Relaxed surfaces of Zr4GaC2 (Cmcm)

Miller indices refer to the conventional cell with roughly a = 3.4 Å, b = 11.2 Å, c = 11.8 Å. A slab's termination, or an adsorbate's site, needn't be the most stable one. Unless it was free, the lattice is the bulk crystal's, which may come from another functional.

A (001) slab (4 C, 2 Ga and 8 Zr atoms), relaxed in PBEsol with the first 5 atoms held:
14
Lattice="3.3905 0 0 1.6952 5.6315 0 0 0 25.0745" pbc="T T F"
Zr 0 0 10.44
C 3.39 4.099 11.15
Zr 1.695 2.674 11.694
Ga 3.39 1.236 13.38
Zr 3.39 4.774 13.38
Ga 1.695 4.371 7.464
Zr 1.695 0.921 7.652
Zr 3.39 2.973 9.168
C 1.695 1.523 9.753
Zr 1.695 2.725 15.043
C 3.39 4.12 15.669
Zr 3.39 0.038 16.231
C 1.695 1.605 17.007
Zr 3.39 2.939 17.563

A (130) slab (20 C, 10 Ga and 40 Zr atoms), relaxed in PBEsol:
70
Lattice="7.588 0 0 0 11.76 0 0 0 26.7214" pbc="T T F"
Ga 7.339 8.82 7.408
Zr 2.479 8.82 7.756
Zr 5.237 7.071 7.877
Zr 5.237 10.569 7.877
C 3.075 6.634 8.14
C 3.075 11.006 8.14
Zr 0.744 5.959 8.524
Zr 0.744 11.681 8.524
C 6.052 0.718 8.562
C 6.052 5.162 8.562
Zr 3.858 1.246 8.907
Ga 1.636 2.94 8.867
Zr 3.858 4.634 8.907
Zr 6.578 2.94 8.969
Ga 5.217 8.82 10.013
Zr 0.332 8.82 10.121
Zr 3.002 7.147 10.365
Zr 3.002 10.493 10.365
C 0.754 6.583 10.628
C 0.754 11.057 10.628
Zr 6.07 5.895 10.873
Zr 6.07 11.745 10.873
C 3.825 0.726 11.084
C 3.825 5.154 11.084
Zr 1.628 1.277 11.337
Zr 1.628 4.603 11.337
Zr 4.338 2.94 11.525
Ga 7.006 2.94 11.655
Ga 2.885 8.82 12.553
Zr 5.573 8.82 12.717
Zr 0.695 7.125 12.826
Zr 0.695 10.515 12.826
C 6.093 6.598 13.146
C 6.093 11.042 13.146
Zr 3.814 0 13.361
Zr 3.814 5.88 13.361
C 1.535 0.718 13.575
C 1.535 5.162 13.575
Zr 6.933 1.245 13.895
Zr 6.933 4.635 13.895
Zr 2.056 2.94 14.004
Ga 4.743 2.94 14.168
Ga 0.622 8.82 15.066
Zr 3.291 8.82 15.196
Zr 6 7.157 15.384
Zr 6 10.483 15.384
C 3.803 6.606 15.637
C 3.803 11.034 15.637
Zr 1.558 0.015 15.848
Zr 1.558 5.865 15.848
C 6.874 0.703 16.094
C 6.874 5.177 16.094
Zr 4.626 1.267 16.357
Zr 4.626 4.613 16.357
Zr 7.297 2.94 16.6
Ga 2.411 2.94 16.708
Zr 3.77 7.126 17.814
Zr 1.051 8.82 17.752
Zr 3.77 10.514 17.814
Ga 5.992 8.82 17.854
Zr 6.885 0.079 18.197
Zr 6.885 5.801 18.197
C 1.576 6.599 18.159
C 1.576 11.042 18.159
C 4.553 0.754 18.581
C 4.553 5.126 18.581
Zr 2.392 1.191 18.844
Zr 2.392 4.689 18.844
Zr 5.149 2.94 18.966
Ga 0.289 2.94 19.313

A (023) slab (32 C, 16 Ga and 64 Zr atoms), relaxed in PBEsol:
112
Lattice="6.7809 0 0 1.6952 20.5845 0 0 0 27.8692" pbc="T T F"
Zr 1.697 17.303 7.899
Zr 3.391 2.138 7.982
Zr 6.781 2.186 7.99
Zr 3.306 20.125 8.009
Zr 6.868 20.125 8.008
Zr 3.391 6.232 8.415
Zr 6.781 6.229 8.416
C 1.694 7.598 8.784
C 5.087 7.599 8.784
Ga 1.708 4.024 9.019
Ga 5.074 4.024 9.02
C 3.289 18.131 9.05
C 6.884 18.132 9.048
Ga 1.695 14.517 9.143
C 3.391 0.355 9.215
C 6.782 0.436 9.306
Zr 3.392 9.181 9.307
Zr 6.779 9.181 9.308
Ga 5.086 14.461 9.263
C 1.696 10.792 9.441
C 5.085 10.797 9.436
Zr 3.385 12.325 9.666
Zr 6.787 12.325 9.662
Zr 5.088 18.901 10.17
Zr 3.39 16.25 10.427
Zr 6.782 16.251 10.425
Zr 1.695 19.06 10.385
Zr 1.7 1.27 10.752
Zr 5.082 1.27 10.752
Zr 1.694 6.79 11.007
Zr 5.087 6.789 11.007
Zr 3.391 4.152 11.212
Zr 6.781 4.154 11.209
Zr 1.699 10.735 11.68
Zr 5.082 10.736 11.675
C 3.388 12.211 11.965
C 6.783 12.208 11.951
C 3.391 2.1 12.213
C 6.781 2.1 12.216
Ga 3.392 8.548 12.206
Ga 6.779 8.555 12.212
Zr 1.69 13.872 12.275
Zr 5.092 13.854 12.303
C 1.694 5.018 12.472
C 5.087 5.018 12.472
Ga 6.718 19.148 12.476
Ga 3.454 19.151 12.477
C 3.388 15.524 12.62
C 6.783 15.528 12.615
Zr 1.699 17.021 12.994
Zr 5.081 16.989 12.994
Zr 1.692 2.975 13.454
Zr 5.089 2.975 13.453
Zr 6.78 0.262 13.633
Zr 3.391 0.308 13.671
Zr 3.39 5.884 13.934
Zr 6.781 5.885 13.935
Zr 3.391 11.508 14.236
Zr 6.78 11.462 14.198
Zr 1.698 8.795 14.416
Zr 5.082 8.795 14.416
Zr 3.387 15.333 14.875
Zr 6.786 15.365 14.875
C 1.698 16.83 15.249
C 5.084 16.826 15.254
C 1.696 6.751 15.397
C 5.084 6.751 15.397
Ga 1.631 13.203 15.392
Ga 5.149 13.206 15.393
Zr 3.396 18.481 15.595
Zr 6.775 18.5 15.567
Ga 3.392 3.215 15.657
Ga 6.779 3.221 15.663
C 3.39 9.67 15.653
C 6.781 9.67 15.656
C 1.697 20.143 15.904
C 5.083 20.146 15.918
Zr 1.692 1.034 16.19
Zr 5.089 1.033 16.194
Zr 3.39 7.616 16.661
Zr 6.781 7.618 16.657
Zr 1.696 4.979 16.862
Zr 5.085 4.98 16.862
Zr 1.69 10.499 17.117
Zr 5.09 10.499 17.118
Zr 1.696 16.104 17.442
Zr 5.085 16.103 17.445
Zr 3.39 13.294 17.485
Zr 6.779 13.453 17.699
Zr 1.701 20.029 18.203
Zr 5.079 20.029 18.207
C 1.694 0.977 18.429
C 5.087 0.972 18.433
Zr 3.392 2.588 18.562
Zr 6.779 2.588 18.562
C 3.39 11.334 18.563
Ga 6.78 17.893 18.607
C 6.78 11.414 18.654
Ga 3.391 17.837 18.726
Ga 5.098 7.746 18.849
C 1.797 14.223 18.82
C 4.983 14.222 18.821
Ga 1.683 7.745 18.85
C 1.696 4.171 19.085
C 5.084 4.171 19.085
Zr 3.391 5.541 19.453
Zr 6.78 5.538 19.454
Zr 3.39 9.584 19.88
Zr 6.78 9.631 19.887
Zr 1.78 12.229 19.86
Zr 4.999 12.228 19.862
Zr 3.389 15.051 19.97

A (131) slab (20 C, 10 Ga and 40 Zr atoms), relaxed in PBEsol with the first 27 atoms held:
70
Lattice="7.588 0 0 2.2724 12.0262 0 0 0 27.1174" pbc="T T F"
Zr 3.043 10.447 11.451
C 8.357 11.093 11.825
Zr 6.164 11.562 12.236
Zr 5.238 5.509 12.421
Ga 7.442 7.219 12.486
C 3.045 4.913 12.604
Zr 2.543 7.188 12.628
Zr 6.587 1.152 12.735
Zr 8.359 4.17 12.681
C 6.085 3.428 12.758
Ga 1.688 1.122 12.876
Zr 3.892 2.832 12.941
Zr 5.238 8.805 13.126
C 3.045 9.274 13.537
Zr 8.359 9.92 13.911
C 6.085 10.566 14.285
Zr 3.892 11.035 14.696
Zr 2.966 4.982 14.882
Ga 5.169 6.692 14.947
Zr 6.087 3.644 15.142
C 8.36 4.387 15.065
Zr 7.859 6.662 15.088
Zr 4.314 0.626 15.195
C 3.813 2.901 15.219
Ga 7.004 0.596 15.336
Zr 1.619 2.305 15.402
Zr 2.966 8.279 15.587
Ga 4.311 8.289 7.467
Zr 2.18 6.512 7.562
C 7.618 5.996 7.728
Zr 3.521 2.47 7.833
C 3.04 4.537 7.842
Zr 7.026 8.207 7.807
Ga 6.141 2.326 7.887
Zr 5.314 5.301 7.986
Zr 0.804 3.906 8.081
Zr 2.198 9.883 8.248
C 7.624 10.239 8.649
Zr 5.293 10.846 9.147
C 3.03 11.533 9.369
Zr 6.14 0.045 9.729
Zr 7.558 6.04 10.027
Ga 2.177 7.757 10.002
Zr 1.27 1.62 10.124
Zr 4.88 7.726 10.133
C 5.311 5.445 10.175
C 0.778 3.93 10.308
Zr 3.025 4.716 10.259
Ga 3.941 1.647 10.362
Zr 6.165 3.357 10.483
Zr 7.552 9.309 10.71
C 5.312 9.799 11.085
C 8.368 8.753 15.98
Zr 6.107 9.428 16.354
C 3.833 10.061 16.771
Zr 9.165 10.529 17.143
Zr 8.322 4.456 17.303
Zr 3.851 3.077 17.417
C 6.128 3.87 17.536
Zr 2.087 0.118 17.635
Ga 2.976 6.086 17.648
Zr 5.612 6.133 17.574
C 1.507 2.345 17.677
Zr 6.932 1.862 17.819
Ga 4.742 0.155 17.913
Zr 8.298 7.695 17.952
C 6.155 8.228 18.474
Zr 3.824 8.887 18.599
C 9.096 9.381 19.046
Zr 7.062 9.942 19.466
